Relaxed point defects in Ba2CaTeO6 (Fm-3m)

Each is one defect in a periodic cell, named by the atoms that it adds and removes. Nearby atoms may have rearranged, and its site needn't be the most stable one. Unless it was free, the lattice is the bulk crystal's, which may come from another functional.

O in place of one Ba atom (Ba11Ca6O37Te6, charge -3, atomic moments summing to 0.9 μB), loosely relaxed in r2SCAN:
60
Lattice="8.4096 4.2048 -4.2048 4.2048 -8.4096 -4.2048 -4.2048 -4.2048 -8.4096" pbc="T T T"
Ba 6.189 -6.234 -14.786
O 8.616 -7.084 -14.219
O 6.477 -8.291 -12.785
O 1.897 -8.346 -12.683
Te 4.229 -4.201 -12.663
O 4.3 -2.286 -12.732
Ca 4.16 -8.465 -12.572
O 4.16 -6.131 -12.635
O 6.165 -4.276 -12.634
Ca 0.109 -12.484 -12.401
O 8.443 -6.471 -12.015
O -0.112 -8.293 -10.761
O 4.209 -4.187 -10.738
Ba 6.43 -2.151 -10.594
Ba 2.1 -6.376 -10.537
Ba 6.332 -6.322 -10.505
Ba 2.086 -2.147 -10.522
O 0.068 -4.275 -10.398
O 4.35 -8.31 -10.299
O 8.534 -4.126 -10.338
O 4.259 -0.778 -10.344
Ca 0.105 -8.577 -8.538
O 0.009 -6.198 -8.488
O -1.87 -4.255 -8.542
Te 0.039 -4.254 -8.466
O 1.968 -4.316 -8.488
O 6.513 -4.159 -8.505
O 0.132 -2.33 -8.524
Te 4.217 0.05 -8.479
Te 4.244 -8.362 -8.373
O 2.334 -8.283 -8.385
O 4.278 -6.43 -8.361
O 8.423 -6.097 -8.43
Ca 4.225 -4.16 -8.45
Te 8.441 -4.172 -8.418
O 8.448 -2.24 -8.407
O 10.373 -4.197 -8.32
O 6.115 -0.117 -8.306
O 4.078 -1.948 -8.223
O 0.082 -4.318 -6.56
O 8.343 -4.189 -6.493
O 4.068 -0.13 -6.471
O 4.207 -8.338 -6.429
Ba 6.226 -2.066 -6.355
Ba 2.136 -6.292 -6.342
Ba 2.115 -2.072 -6.346
Ba 6.384 2.159 -6.305
Ba 6.291 -6.298 -6.249
O 4.211 -4.144 -6.189
O 8.437 -0.025 -6.185
O 4.097 -6.067 -4.374
Te 4.18 -4.168 -4.256
Ca -0.08 -4.098 -4.324
O 2.239 -4.116 -4.308
O 4.204 -2.236 -4.268
Ca 4.219 0.021 -4.259
O 6.504 0.057 -4.266
O 0.074 -1.86 -4.103
O 1.968 0.061 -4.099
Ba 2.116 -2.077 -2.126

O in place of one Ca atom (Ba12Ca5O37Te6, charge +2), loosely relaxed in r2SCAN:
60
Lattice="8.4096 4.2048 -4.2048 4.2048 -8.4096 -4.2048 -4.2048 -4.2048 -8.4096" pbc="T T T"
O 8.337 -8.077 -14.972
Ba 6.274 -6.164 -14.703
O 6.501 -8.415 -12.73
O 8.393 -6.549 -12.708
O 4.217 -2.389 -12.664
Ca 4.18 -8.461 -12.648
O 1.898 -8.383 -12.631
O 4.169 -6.202 -12.622
Te 4.16 -4.287 -12.597
O 6.105 -4.302 -12.571
Ca 8.409 -4.218 -12.611
O 3.827 -0.225 -11.975
O -0.037 -8.392 -10.68
O 4.146 -4.267 -10.681
Ba 6.221 -2.04 -10.697
Ba 2.084 -10.486 -10.6
Ba 2.041 -6.342 -10.482
Ba 6.163 -6.343 -10.509
Ba 2.006 -2.255 -10.467
O 4.221 -8.408 -10.376
O -0.013 -4.198 -10.32
O 8.65 -4.209 -10.269
O 4.168 -1.874 -8.664
O 6.053 -0.034 -8.56
O 2.252 -8.434 -8.483
O 6.407 -4.199 -8.507
Te 4.174 -8.423 -8.444
O 4.172 -6.486 -8.438
O -0.009 -6.165 -8.401
O 8.593 -6.078 -8.44
O -1.914 -4.225 -8.367
Te -0.014 -4.235 -8.385
O 1.911 -4.218 -8.402
Ca 4.152 -4.214 -8.408
Te 8.245 -4.219 -8.416
O 8.568 -2.356 -8.384
O 0.008 -2.298 -8.384
Ca 8.375 -0.016 -8.424
Te 4.176 -0.018 -8.293
O 11.048 -4.075 -8.185
O 4.149 -8.436 -6.538
O 0.014 -4.246 -6.46
O 8.472 -4.243 -6.543
O 4.183 -0.08 -6.442
Ba 2.169 -6.3 -6.315
Ba 6.461 2.162 -6.272
Ba 2.01 -2.159 -6.241
Ba 6.269 -2.128 -6.202
Ba 6.088 -6.519 -6.12
O 4.171 -4.113 -6.136
O 8.353 -0.071 -6.129
O -0.021 -1.949 -4.253
O 4.169 -6.056 -4.249
O 2.234 -4.166 -4.198
Te 4.16 -4.149 -4.197
O 4.181 -2.242 -4.185
O 6.44 -0.067 -4.202
O 1.903 0.018 -4.223
Ca 4.167 0.008 -4.163
Ba 1.995 -2.021 -2.021

O in place of one Ca atom (Ba12Ca5O37Te6, charge -2), loosely relaxed in r2SCAN:
60
Lattice="8.4096 4.2048 -4.2048 4.2048 -8.4096 -4.2048 -4.2048 -4.2048 -8.4096" pbc="T T T"
Ba 6.465 -6.329 -14.707
O 1.933 -8.355 -12.596
Ca 4.216 -8.445 -12.646
O 6.5 -8.408 -12.574
O 4.191 -6.193 -12.589
O 6.177 -4.357 -12.601
Te 4.249 -4.278 -12.624
O 4.343 -2.401 -12.65
O 8.43 -6.472 -12.534
O -0.006 -8.376 -10.666
O 4.21 -4.255 -10.688
Ba 2.012 -10.613 -10.599
Ba 2.249 -2.039 -10.587
Ba 6.196 -1.959 -10.644
Ba 2.106 -6.325 -10.517
Ba 6.311 -6.325 -10.526
O 4.215 -8.426 -10.383
O 0.046 -4.209 -10.34
O 8.369 -4.196 -10.322
O 4.254 0.032 -10.245
O 2.287 -8.45 -8.462
Te 4.22 -8.423 -8.468
O 4.161 -6.488 -8.48
Ca 0.024 -8.408 -8.383
O 0.028 -6.146 -8.415
O 8.56 -6.08 -8.421
O 11.138 -4.793 -8.436
O 6.392 -4.412 -8.402
O -1.859 -4.201 -8.412
Te 0.042 -4.213 -8.408
O 1.954 -4.236 -8.392
Ca 4.189 -4.207 -8.418
Te 8.257 -4.189 -8.407
O 10.175 -3.671 -8.378
O 0.052 -2.285 -8.4
O 8.095 -2.283 -8.416
O 4.238 -1.933 -8.371
Te 4.237 0.007 -8.358
Ca 8.42 -0.03 -8.414
O 6.162 0.012 -8.338
O 4.255 -8.404 -6.583
O 0.034 -4.22 -6.477
O 8.334 -4.208 -6.49
O 4.211 -0.024 -6.441
Ba 2.24 -6.361 -6.296
Ba 2.108 -2.111 -6.299
Ba 6.296 -2.089 -6.28
Ba 6.446 2.142 -6.276
Ba 6.18 -6.429 -6.174
O 4.205 -4.169 -6.131
O 8.463 -0.108 -6.146
O 0.06 -1.947 -4.261
O 1.958 0.041 -4.285
O 4.237 -6.068 -4.196
O 2.273 -4.197 -4.207
Te 4.201 -4.174 -4.19
O 4.187 -2.251 -4.193
Ca 4.232 0.041 -4.183
O 6.514 -0.037 -4.234
Ba 2.011 -2.005 -2.011

O in place of one Ca atom (Ba12Ca5O37Te6, charge -4), loosely relaxed in r2SCAN:
60
Lattice="8.4096 4.2048 -4.2048 4.2048 -8.4096 -4.2048 -4.2048 -4.2048 -8.4096" pbc="T T T"
Ba 6.332 -6.188 -14.62
O 6.499 -8.382 -12.732
O 4.168 -6.144 -12.73
Ca 4.204 -8.439 -12.622
Te 4.232 -4.233 -12.599
O 8.442 -6.494 -12.54
O 6.16 -4.341 -12.507
O 4.383 -2.374 -12.466
O 1.939 -8.272 -12.371
Ba 2.282 -1.83 -10.768
Ba 1.985 -10.663 -10.668
O -0.145 -8.473 -10.677
O 4.084 -4.372 -10.678
Ba 2.107 -6.293 -10.478
Ba 6.354 -6.306 -10.495
O 8.384 -4.07 -10.483
Ba 6.336 -2.09 -10.537
O 4.344 -8.276 -10.392
O 0.234 -4.064 -10.323
O 4.435 -0.023 -10.248
O 10.941 -4.694 -8.811
O 2.295 -8.394 -8.601
O -0.015 -6.135 -8.589
O 6.373 -4.185 -8.596
Te 4.224 -8.457 -8.5
O 8.094 -6.32 -8.535
O -1.83 -4.153 -8.549
Ca 0.038 -8.396 -8.432
Te 0.066 -4.214 -8.405
Ca 4.178 -4.233 -8.391
Te 8.286 -4.225 -8.379
O 4.174 -1.958 -8.416
Te 4.23 -0.023 -8.385
O 4.266 -6.52 -8.348
O 8.177 -2.153 -8.278
O 1.962 -4.307 -8.218
O 0.101 -2.29 -8.237
O 6.147 -0.013 -8.199
O 10.805 -3.662 -7.819
O 4.169 -8.59 -6.631
O -0.103 -4.347 -6.488
O 4.077 -0.095 -6.473
Ba 6.324 2.09 -6.361
Ba 6.273 -6.42 -6.298
O 7.92 -4.344 -6.318
Ba 2.126 -2.143 -6.312
Ba 6.347 -2.125 -6.318
O 4.355 -4.027 -6.112
O 8.55 0.11 -6.127
Ba 2.262 -6.611 -6.021
O -0.067 -1.966 -4.467
O 4.379 -6.034 -4.321
O 2.302 -4.23 -4.33
O 6.51 0.042 -4.337
Ca 0.022 -4.212 -4.227
Te 4.233 -4.167 -4.184
O 1.943 -0.159 -4.2
Ca 4.226 -0.024 -4.182
O 4.162 -2.258 -4.066
Ba 1.99 -1.974 -1.969

O in place of one Ca atom (Ba12Ca5O37Te6, charge +1, atomic moments summing to 0.9 μB), loosely relaxed in r2SCAN:
60
Lattice="8.4096 4.2048 -4.2048 4.2048 -8.4096 -4.2048 -4.2048 -4.2048 -8.4096" pbc="T T T"
O 8.344 -8.002 -14.828
Ba 6.294 -6.136 -14.716
Ca 4.182 -8.455 -12.652
O 6.49 -8.417 -12.698
O 4.191 -6.198 -12.653
O 1.909 -8.359 -12.632
O 8.389 -6.538 -12.613
Te 4.17 -4.28 -12.619
O 6.121 -4.284 -12.574
Ca 8.416 -4.213 -12.613
O 4.179 -2.398 -12.643
O 3.796 -0.24 -11.825
O -0.032 -8.396 -10.682
O 4.145 -4.308 -10.694
Ba 6.191 -2.026 -10.716
Ba 2.082 -10.481 -10.613
Ba 6.176 -6.353 -10.531
Ba 2.042 -6.348 -10.49
Ba 2.029 -2.259 -10.497
O 4.219 -8.392 -10.38
O -0.01 -4.19 -10.329
O 8.658 -4.189 -10.268
O 4.169 -1.879 -8.686
O 6.4 -4.217 -8.55
O 2.252 -8.443 -8.49
O 8.577 -6.087 -8.466
O 6.058 -0.029 -8.541
Te 4.173 -8.423 -8.448
O 4.173 -6.486 -8.426
O -0.004 -6.163 -8.419
O -1.906 -4.227 -8.384
Te -0.005 -4.236 -8.392
O 1.917 -4.214 -8.411
Ca 4.149 -4.215 -8.42
Te 8.235 -4.226 -8.422
O 8.545 -2.363 -8.366
O 0.004 -2.297 -8.375
Ca 8.375 -0.017 -8.435
Te 4.172 -0.02 -8.314
O 11.01 -4.075 -8.08
O 4.152 -8.452 -6.546
O 0.013 -4.263 -6.469
O 8.407 -4.279 -6.546
O 4.187 -0.135 -6.456
Ba 2.198 -6.313 -6.295
Ba 2.02 -2.156 -6.254
Ba 6.473 2.156 -6.267
O 4.185 -4.082 -6.155
Ba 6.27 -2.122 -6.221
O 8.37 -0.07 -6.154
Ba 6.096 -6.502 -6.125
O 4.167 -6.041 -4.27
O -0.015 -1.949 -4.278
Te 4.166 -4.154 -4.206
O 2.233 -4.147 -4.214
O 4.177 -2.242 -4.173
O 6.44 -0.093 -4.227
O 1.906 0.018 -4.233
Ca 4.162 -0.001 -4.174
Ba 2.003 -2.03 -2.033

O in place of one Ca atom (Ba12Ca5O37Te6, charge -1, atomic moments summing to 0.9 μB), loosely relaxed in r2SCAN:
60
Lattice="8.4096 4.2048 -4.2048 4.2048 -8.4096 -4.2048 -4.2048 -4.2048 -8.4096" pbc="T T T"
Ba 6.439 -6.233 -14.631
O 6.483 -8.49 -12.564
Ca 4.198 -8.446 -12.638
O 1.922 -8.288 -12.603
O 8.356 -6.482 -12.563
O 4.294 -6.185 -12.589
Te 4.226 -4.267 -12.613
O 6.166 -4.22 -12.574
O 4.201 -2.386 -12.635
O -0.032 -8.336 -10.664
O 4.196 -4.255 -10.678
Ba 6.174 -1.963 -10.661
Ba 1.999 -10.606 -10.609
Ba 6.274 -6.359 -10.541
Ba 2.086 -6.337 -10.513
Ba 2.219 -2.085 -10.532
O 4.229 -8.438 -10.373
O 0.053 -4.228 -10.344
O 8.519 -4.236 -10.296
O 4.195 -0.007 -10.267
O 11.312 -4.528 -8.642
O 2.271 -8.541 -8.489
Te 4.19 -8.433 -8.457
O 4.079 -6.498 -8.467
Ca 0.027 -8.399 -8.383
O 0.135 -6.138 -8.377
O 8.72 -6.074 -8.384
O 6.425 -4.487 -8.426
O -1.863 -4.282 -8.423
Te 0.036 -4.209 -8.415
Ca 4.198 -4.22 -8.412
Te 8.27 -4.224 -8.412
O 1.955 -4.12 -8.403
O -0.045 -2.282 -8.436
O 8.172 -2.323 -8.45
O 4.3 -1.944 -8.363
Te 4.212 -0.008 -8.374
Ca 8.415 -0.035 -8.422
O 6.146 0.061 -8.379
O 10.335 -3.705 -8.25
O 4.19 -8.413 -6.561
O 0.032 -4.189 -6.483
O 8.4 -4.176 -6.511
O 4.22 0.002 -6.452
Ba 2.195 -6.298 -6.319
Ba 2.097 -2.106 -6.297
Ba 6.279 -2.095 -6.279
Ba 6.413 2.061 -6.34
Ba 6.139 -6.464 -6.137
O 4.202 -4.192 -6.132
O 8.453 -0.099 -6.139
O 4.263 -6.063 -4.166
O 2.26 -4.254 -4.215
Te 4.187 -4.173 -4.188
O 4.108 -2.252 -4.224
O 0.11 -1.953 -4.231
O 6.496 -0.144 -4.222
Ca 4.214 0.025 -4.184
O 1.932 0.105 -4.23
Ba 2.007 -2.029 -2.013

O in place of one Ca atom (Ba12Ca5O37Te6, charge -3, atomic moments summing to 0.9 μB), loosely relaxed in r2SCAN:
60
Lattice="8.4096 4.2048 -4.2048 4.2048 -8.4096 -4.2048 -4.2048 -4.2048 -8.4096" pbc="T T T"
Ba 6.449 -6.167 -14.584
Ca 4.207 -8.448 -12.653
O 6.492 -8.377 -12.688
O 4.196 -6.173 -12.675
Te 4.241 -4.259 -12.605
O 4.35 -2.391 -12.554
O 8.445 -6.475 -12.529
O 1.939 -8.356 -12.422
O 6.173 -4.332 -12.443
Ba 2.275 -1.892 -10.757
O -0.116 -8.362 -10.657
O 4.052 -4.325 -10.687
Ba 2.025 -10.641 -10.628
Ba 6.265 -2.024 -10.589
Ba 2.106 -6.316 -10.485
Ba 6.333 -6.349 -10.498
O 4.323 -8.356 -10.407
O 8.583 -4.101 -10.408
O 0.188 -4.155 -10.331
O 4.333 0.026 -10.262
O 11.152 -4.574 -8.675
O 6.347 -4.241 -8.716
O 2.303 -8.418 -8.585
Te 4.23 -8.456 -8.503
O 8.324 -6.256 -8.486
O -0.032 -6.144 -8.497
O -1.843 -4.155 -8.522
Ca 0.045 -8.386 -8.396
O 4.254 -6.519 -8.412
Te 0.056 -4.222 -8.403
Ca 4.162 -4.232 -8.408
Te 8.224 -4.186 -8.398
O 4.182 -1.944 -8.411
Te 4.223 -0.006 -8.382
O 0.108 -2.292 -8.335
O 8.126 -2.208 -8.334
O 6.144 -0.009 -8.26
O 1.953 -4.312 -8.242
O 10.347 -3.699 -7.868
O 4.206 -8.533 -6.627
O -0.093 -4.276 -6.479
O 4.107 -0.063 -6.469
O 7.924 -4.287 -6.412
Ba 2.113 -2.145 -6.322
Ba 6.298 -2.093 -6.296
Ba 6.354 2.122 -6.315
Ba 6.23 -6.44 -6.237
Ba 2.295 -6.558 -6.073
O 4.351 -4.154 -6.114
O 8.594 0.007 -6.13
O -0.011 -1.971 -4.391
O 6.515 -0.001 -4.362
O 2.296 -4.186 -4.306
O 4.263 -6.062 -4.183
Ca 0.02 -4.226 -4.214
Te 4.223 -4.174 -4.176
O 4.218 -2.262 -4.17
O 1.962 -0.088 -4.228
Ca 4.233 -0.025 -4.18
Ba 2.007 -1.992 -1.991

O in place of one Te atom (Ba12Ca6O37Te5, charge -2, atomic moments summing to 1.8 μB), loosely relaxed in r2SCAN:
60
Lattice="8.4096 4.2048 -4.2048 4.2048 -8.4096 -4.2048 -4.2048 -4.2048 -8.4096" pbc="T T T"
Ba 6.317 -6.283 -14.714
Ca 4.183 -8.432 -12.738
O 4.2 -6.133 -12.656
O 1.931 -8.408 -12.625
O 6.491 -8.362 -12.632
O 8.489 -6.478 -12.626
Te 4.225 -4.209 -12.611
O 6.135 -4.22 -12.596
Ca 8.328 -4.207 -12.614
O 4.22 -2.283 -12.569
Ca 4.221 0.008 -12.501
O 0.038 -8.409 -10.673
O 4.2 -4.222 -10.684
O 4.19 -8.422 -10.592
Ba 2.21 -10.458 -10.496
Ba 2.193 -6.361 -10.463
Ba 2.094 -2.122 -10.488
Ba 6.327 -2.114 -10.514
O 8.481 -4.182 -10.352
Ba 6.133 -6.506 -10.321
O 0.018 -4.23 -10.33
O 4.217 -0.005 -10.307
O 6.489 -4.212 -8.462
O 2.238 -8.422 -8.414
O 3.608 -8.432 -8.406
O 4.028 -6.378 -8.406
O 0.056 -6.142 -8.374
O 8.45 -6.12 -8.415
O -1.912 -4.247 -8.392
Te 0.013 -4.211 -8.41
O 1.926 -4.167 -8.42
Ca 4.177 -4.168 -8.388
Te 8.424 -4.208 -8.433
O 10.35 -4.187 -8.365
O -0.012 -2.288 -8.439
O 8.399 -2.282 -8.418
O 4.176 -1.918 -8.412
O 6.137 -0.078 -8.396
Te 4.214 0.007 -8.39
Ca 8.409 -0.024 -8.415
Ba 6.145 -6.496 -6.482
O 0.007 -4.196 -6.483
O 8.396 -4.183 -6.52
O 4.223 -0.002 -6.482
Ba 2.207 -6.335 -6.346
Ba 6.286 -2.117 -6.308
Ba 6.403 2.154 -6.343
O 4.181 -8.413 -6.23
O 4.211 -4.219 -6.118
Ba 1.956 -1.93 -6.14
O 8.434 0.016 -6.128
O 4.189 -6.125 -4.169
O 2.286 -4.185 -4.172
Te 4.219 -4.2 -4.194
O 4.235 -2.284 -4.215
O -0.183 -2.021 -4.204
O 2.13 -0.001 -4.203
Ca 4.286 -0.001 -4.201
O 6.516 0.009 -4.216
Ba 1.959 -1.91 -2.286

O in place of one Te atom (Ba12Ca6O37Te5, charge -4), loosely relaxed in r2SCAN:
60
Lattice="8.4096 4.2048 -4.2048 4.2048 -8.4096 -4.2048 -4.2048 -4.2048 -8.4096" pbc="T T T"
Ca 8.409 -8.357 -16.644
Ba 6.311 -6.267 -14.728
O 6.507 -8.54 -12.893
Ca 4.162 -8.424 -12.761
O 8.209 -6.475 -12.667
O 4.241 -6.088 -12.676
Te 4.166 -4.168 -12.632
Ca 8.302 -4.221 -12.575
O 4.133 -2.248 -12.614
O 1.894 -8.244 -12.455
O 6.067 -4.105 -12.455
O 4.359 -8.484 -10.69
O -0.224 -8.257 -10.682
O 3.992 -4.14 -10.722
Ba 2.023 -2.157 -10.557
Ba 6.324 -2.075 -10.517
Ba 2.295 -10.26 -10.397
Ba 6.023 -6.5 -10.362
O 0.094 -4.3 -10.362
O 8.596 -4.197 -10.301
O 4.474 -0.037 -10.261
Ba 2.385 -6.621 -10.196
O 6.454 -4.142 -8.667
O -0.096 -2.297 -8.575
O 1.989 -8.564 -8.5
O -1.933 -4.312 -8.533
O 4.263 -6.199 -8.434
O 8.33 -6.145 -8.364
Te -0.026 -4.2 -8.437
Te 8.348 -4.209 -8.418
Ca 4.187 -4.104 -8.411
O 8.347 -2.267 -8.414
Te 4.216 0.051 -8.384
O 0.034 -6.117 -8.324
O 1.89 -4.1 -8.332
O 4.352 -1.866 -8.325
O 6.149 0.176 -8.174
O 10.257 -4.206 -8.111
Ba 5.992 -6.512 -6.456
Ba 2.289 -6.435 -6.515
O 8.094 -4.154 -6.537
O -0.146 -4.108 -6.506
O 3.972 0.046 -6.485
Ba 6.52 2.444 -6.463
Ba 2.003 -1.992 -6.401
Ba 6.272 -2.092 -6.279
O 3.975 -8.196 -6.07
O 4.363 -4.281 -6.106
O 8.579 0.037 -6.15
O 2.288 -4.365 -4.353
O 6.472 0.005 -4.429
O 4.08 -2.274 -4.345
O 0.37 -2.067 -4.299
Ca 0.041 -4.262 -4.236
Te 4.194 -4.179 -4.189
O 2.035 -0.254 -4.211
Ca 4.273 -0.029 -4.22
O 4.341 -6.077 -3.982
O 0.667 -0.689 -3.845
Ba 2.109 -2.059 -2.065

O in place of one Te atom (Ba12Ca6O37Te5, charge -1, atomic moments summing to 0.8 μB), loosely relaxed in r2SCAN:
60
Lattice="8.4096 4.2048 -4.2048 4.2048 -8.4096 -4.2048 -4.2048 -4.2048 -8.4096" pbc="T T T"
Ba 6.321 -6.294 -14.704
Ca 4.188 -8.425 -12.681
O 1.925 -8.392 -12.631
O 6.484 -8.368 -12.622
O 8.468 -6.471 -12.616
O 4.2 -6.132 -12.62
Te 4.223 -4.209 -12.61
O 6.135 -4.216 -12.598
Ca 8.341 -4.205 -12.614
O 4.213 -2.284 -12.602
Ca 4.211 0.007 -12.553
O 0.031 -8.41 -10.672
O 4.194 -4.199 -10.687
Ba 2.202 -10.479 -10.494
O 4.151 -8.411 -10.484
Ba 2.193 -6.356 -10.462
Ba 2.089 -2.1 -10.485
Ba 6.32 -2.115 -10.525
Ba 6.187 -6.416 -10.402
O -0.001 -4.212 -10.344
O 8.474 -4.202 -10.348
O 4.213 0.002 -10.318
O 6.484 -4.202 -8.456
O 2.268 -8.418 -8.405
O 3.629 -8.434 -8.387
O 4.148 -6.335 -8.408
O 0.037 -6.146 -8.408
O 8.421 -6.137 -8.413
O -1.92 -4.238 -8.416
Te 0.007 -4.217 -8.42
O 1.925 -4.18 -8.42
Te 8.412 -4.22 -8.425
O 10.338 -4.211 -8.354
Ca 4.188 -4.138 -8.394
O -0.013 -2.29 -8.426
O 8.413 -2.296 -8.411
O 4.178 -1.907 -8.406
O 6.134 -0.05 -8.398
Ca 8.416 -0.061 -8.416
Te 4.207 0.015 -8.395
O -0.006 -4.217 -6.492
O 8.377 -4.208 -6.503
O 4.21 0.004 -6.478
Ba 6.176 -6.412 -6.41
O 4.123 -8.416 -6.332
Ba 2.202 -6.325 -6.341
Ba 6.293 -2.129 -6.31
Ba 6.403 2.143 -6.347
Ba 1.972 -1.999 -6.202
O 4.198 -4.19 -6.119
O 8.424 -0.013 -6.125
O 4.205 -6.122 -4.191
O 2.284 -4.204 -4.176
Te 4.212 -4.193 -4.192
O 4.197 -2.27 -4.198
O -0.079 -2.076 -4.198
O 2.085 0.017 -4.22
Ca 4.299 0 -4.204
O 6.505 0.004 -4.215
Ba 1.977 -1.988 -2.217

O in place of one Te atom (Ba12Ca6O37Te5, charge -3, atomic moments summing to 0.9 μB), loosely relaxed in r2SCAN:
60
Lattice="8.4096 4.2048 -4.2048 4.2048 -8.4096 -4.2048 -4.2048 -4.2048 -8.4096" pbc="T T T"
Ba 6.302 -6.278 -14.733
O 6.491 -8.549 -12.859
Ca 4.171 -8.427 -12.74
O 4.256 -6.102 -12.694
O 8.194 -6.473 -12.613
Te 4.162 -4.178 -12.618
Ca 8.306 -4.214 -12.582
O 1.891 -8.288 -12.471
O 6.065 -4.09 -12.455
O 4.099 -2.26 -12.537
Ca 4.213 0.032 -12.474
O -0.189 -8.365 -10.69
O 3.996 -4.218 -10.707
O 4.355 -8.487 -10.632
Ba 2.033 -2.149 -10.545
Ba 6.326 -2.066 -10.505
Ba 2.218 -10.291 -10.402
Ba 6.074 -6.432 -10.372
O 0.042 -4.26 -10.347
O 8.553 -4.173 -10.311
O 4.431 0.034 -10.277
Ba 2.345 -6.594 -10.214
O 6.463 -4.158 -8.602
O 2.026 -8.557 -8.465
O -1.927 -4.314 -8.466
O -0.094 -2.284 -8.525
O 4.721 -8.906 -8.396
O 4.267 -6.242 -8.4
O 8.351 -6.135 -8.385
Te -0.019 -4.191 -8.411
Te 8.367 -4.192 -8.422
Ca 4.193 -4.116 -8.415
O 8.336 -2.252 -8.383
O 4.357 -1.864 -8.377
Te 4.198 0.049 -8.386
O 0.065 -6.109 -8.323
O 1.899 -4.09 -8.338
O 10.292 -4.185 -8.219
O 6.135 0.191 -8.197
Ba 2.369 -6.538 -6.555
O 8.199 -4.173 -6.527
O -0.124 -4.084 -6.48
O 3.975 0.003 -6.477
Ba 6.075 -6.454 -6.431
Ba 2.048 -2.056 -6.377
Ba 6.458 2.355 -6.437
Ba 6.28 -2.101 -6.291
O 4.211 -8.459 -6.182
O 4.34 -4.2 -6.121
O 8.556 0.079 -6.139
O 6.463 -0.026 -4.408
O 2.269 -4.299 -4.339
O 4.083 -2.265 -4.271
Ca 0.038 -4.241 -4.228
Te 4.179 -4.179 -4.203
O 0.33 -1.935 -4.204
O 1.938 -0.225 -4.152
Ca 4.263 -0.029 -4.21
O 4.28 -6.101 -4.148
Ba 2.087 -2.043 -2.025

O in place of one Te atom (Ba12Ca6O37Te5, charge -5, atomic moments summing to 0.9 μB), loosely relaxed in r2SCAN:
60
Lattice="8.4096 4.2048 -4.2048 4.2048 -8.4096 -4.2048 -4.2048 -4.2048 -8.4096" pbc="T T T"
Ca 8.423 -8.365 -16.672
Ba 6.352 -6.252 -14.694
O 6.497 -8.451 -12.879
O 4.23 -6.079 -12.888
Ca 4.166 -8.413 -12.764
Te 4.209 -4.158 -12.647
Ca 8.295 -4.194 -12.555
O 1.881 -8.323 -12.508
O 8.3 -6.484 -12.43
O 6.092 -4.161 -12.398
O 4.194 -2.241 -12.409
O -0.201 -8.422 -10.696
O 4.296 -8.354 -10.686
O 3.962 -4.317 -10.749
Ba 2.13 -10.24 -10.501
Ba 2.064 -2.132 -10.509
Ba 6.334 -2.068 -10.523
Ba 6.046 -6.553 -10.257
O 0.153 -4.101 -10.308
O 8.591 -3.923 -10.283
O 4.441 0.238 -10.277
Ba 2.365 -6.621 -10.217
O 8.522 -6.106 -8.653
O 6.486 -4.174 -8.621
O 4.261 -1.87 -8.644
O 1.957 -8.486 -8.493
O 0.045 -6.098 -8.467
O -1.906 -4.246 -8.486
O 4.193 -6.174 -8.372
Te 0.014 -4.178 -8.378
Te 8.401 -4.22 -8.412
Ca 4.177 -4.086 -8.422
Ca 8.445 -0.164 -8.397
Te 4.212 0.033 -8.393
O 1.917 -4.079 -8.254
O -0.059 -2.275 -8.32
O 6.131 -0.014 -8.187
O 10.315 -4.146 -8.13
O 8.344 -2.32 -8.106
Ba 2.368 -6.473 -6.569
Ba 6.036 -6.555 -6.534
O 8.162 -4.481 -6.543
O -0.131 -4.318 -6.463
O 4.023 -0.205 -6.515
Ba 6.508 2.401 -6.526
Ba 6.243 -2.118 -6.279
O 4.117 -8.381 -6.128
O 4.32 -4.083 -6.131
Ba 1.865 -1.852 -6.141
O 8.684 0.246 -6.144
O -0.296 -2.266 -4.566
O 6.543 0.059 -4.523
O 2.256 -4.175 -4.347
O 4.186 -6.067 -4.227
Te 4.17 -4.151 -4.219
O 4.178 -2.245 -4.153
Ca 4.364 0.022 -4.22
O 2.279 0.05 -4.112
O 0.367 -1.248 -3.844
Ba 2.178 -1.892 -2.132

O in place of one Te atom (Ba12Ca6O37Te5, charge +1, atomic moments summing to 4.3 μB), loosely relaxed in r2SCAN:
60
Lattice="8.4096 4.2048 -4.2048 4.2048 -8.4096 -4.2048 -4.2048 -4.2048 -8.4096" pbc="T T T"
Ba 6.292 -6.315 -14.718
Ca 4.178 -8.405 -12.678
O 1.898 -8.387 -12.59
O 6.454 -8.351 -12.588
O 8.46 -6.476 -12.615
O 4.147 -6.148 -12.562
Te 4.194 -4.22 -12.594
Ca 8.338 -4.211 -12.63
O 4.228 -2.295 -12.609
Ca 4.22 -0.032 -12.578
O 6.116 -4.252 -12.545
O -0.074 -8.46 -10.707
O 4.138 -4.21 -10.669
Ba 2.014 -10.58 -10.561
Ba 2.028 -6.232 -10.6
Ba 6.292 -6.302 -10.488
Ba 2.117 -2.091 -10.497
Ba 6.32 -2.103 -10.494
O 3.911 -8.48 -10.368
O 8.498 -4.222 -10.365
O 0.057 -4.209 -10.298
O 4.193 -0.003 -10.311
O 3.621 -8.415 -8.999
O 2.233 -8.322 -8.789
O 6.509 -4.138 -8.484
O 8.475 -2.285 -8.45
O 8.373 -6.125 -8.408
O -1.905 -4.172 -8.404
Te 0.027 -4.203 -8.368
Ca 4.226 -4.162 -8.399
Te 8.435 -4.204 -8.435
O 10.363 -4.247 -8.405
O 0.081 -2.273 -8.38
O 4.139 -1.911 -8.375
Te 4.18 0.009 -8.378
O 6.114 -0.035 -8.365
Ca 8.41 -0.047 -8.378
O 4.633 -6.442 -8.261
O -0.005 -6.133 -8.34
O 1.954 -4.268 -8.331
O 4.276 -8.677 -6.531
O 8.403 -4.187 -6.505
O 4.148 0.012 -6.45
O -0.024 -4.151 -6.442
Ba 2.152 -6.331 -6.331
Ba 2.078 -2.095 -6.258
Ba 6.288 -2.103 -6.312
Ba 6.306 2.071 -6.301
Ba 6.359 -6.288 -6.247
O 4.218 -4.16 -6.137
O 8.436 -0.06 -6.104
O 4.206 -6.151 -4.259
O 2.263 -4.233 -4.279
Te 4.181 -4.206 -4.219
O 4.155 -2.262 -4.176
Ca 4.215 0.03 -4.181
O 6.468 0.024 -4.235
O 1.856 0.253 -4.054
O 0.098 -1.972 -3.806
Ba 2.125 -2.104 -2.056
